Relaxed point defects in TlMg3In5Te12 (I-4)

Each is one defect in a periodic cell, named by the atoms that it adds and removes. Nearby atoms may have rearranged, and its site needn't be the most stable one. Unless it was free, the lattice is the bulk crystal's, which may come from another functional.

One interstitial Ag atom (AgIn15Mg9Te36Tl3), relaxed in r2SCAN+rVV10 with the lattice free:
64
Lattice="6.3432 -6.3301 0 6.3295 12.6465 0 9.5148 -9.4952 18.8396" pbc="T T T"
Te 7.979 1.614 1.545
Te 4.741 4.743 1.545
Te 8.105 -4.864 1.743
Te 10.958 4.891 1.743
Te 4.577 -1.463 1.756
Te 8.142 7.82 1.756
In 6.272 -3.227 3.074
In 12.791 3.255 3.074
Ag 9.531 0.014 3.157
In 6.36 3.179 3.204
Te 8.106 -7.713 4.628
Te 4.633 1.45 4.588
Te 8.087 4.908 4.588
Te 10.957 7.741 4.628
Te 7.89 -1.563 4.735
Te 11.172 1.59 4.735
Mg 6.367 -6.31 6.323
In 9.56 -3.196 6.322
In 3.195 -3.145 6.282
In 9.503 3.223 6.322
Mg 12.779 -0.029 6.37
Mg 6.284 0.056 6.37
Te 11.227 -8.04 8.013
Te 7.822 -4.595 8.008
Te 11.241 -1.707 7.992
Te 7.822 1.734 7.992
Te 14.179 1.737 8.013
Te 11.241 4.622 8.008
In 9.519 -6.322 9.443
In 9.531 0.014 9.438
In 15.887 0.019 9.443
Te 11.304 -10.926 10.823
Te 11.25 -4.606 10.839
Te 7.792 -1.69 10.833
Te 14.156 -1.697 10.839
Te 11.27 1.717 10.833
Te 14.101 4.623 10.823
Mg 9.538 -9.475 12.44
In 12.708 -6.303 12.55
Mg 9.513 -3.159 12.504
Mg 15.893 -3.144 12.504
In 12.698 0 12.55
In 6.367 -6.31 12.554
Te 14.413 -11.174 14.227
Te 10.94 -7.777 14.155
Te 14.446 -4.839 14.193
Te 10.96 -1.464 14.193
Te 17.336 -1.459 14.227
Te 14.466 1.474 14.155
In 12.647 -9.469 15.62
In 12.703 -3.151 15.635
In 19.102 -3.164 15.62
Te 14.3 -7.685 16.986
Te 11.085 -4.992 16.982
Te 17.45 -4.948 16.986
Te 14.321 -1.311 16.982
Te 14.407 -14.03 17.067
Te 17.342 1.397 17.067
Tl 15.781 -9.581 18.63
Tl 15.968 -3.052 18.63
Mg 12.71 -12.64 18.837
Tl 9.538 -9.475 18.78
Mg 12.65 -6.384 18.793
Mg 19.099 -6.249 18.793
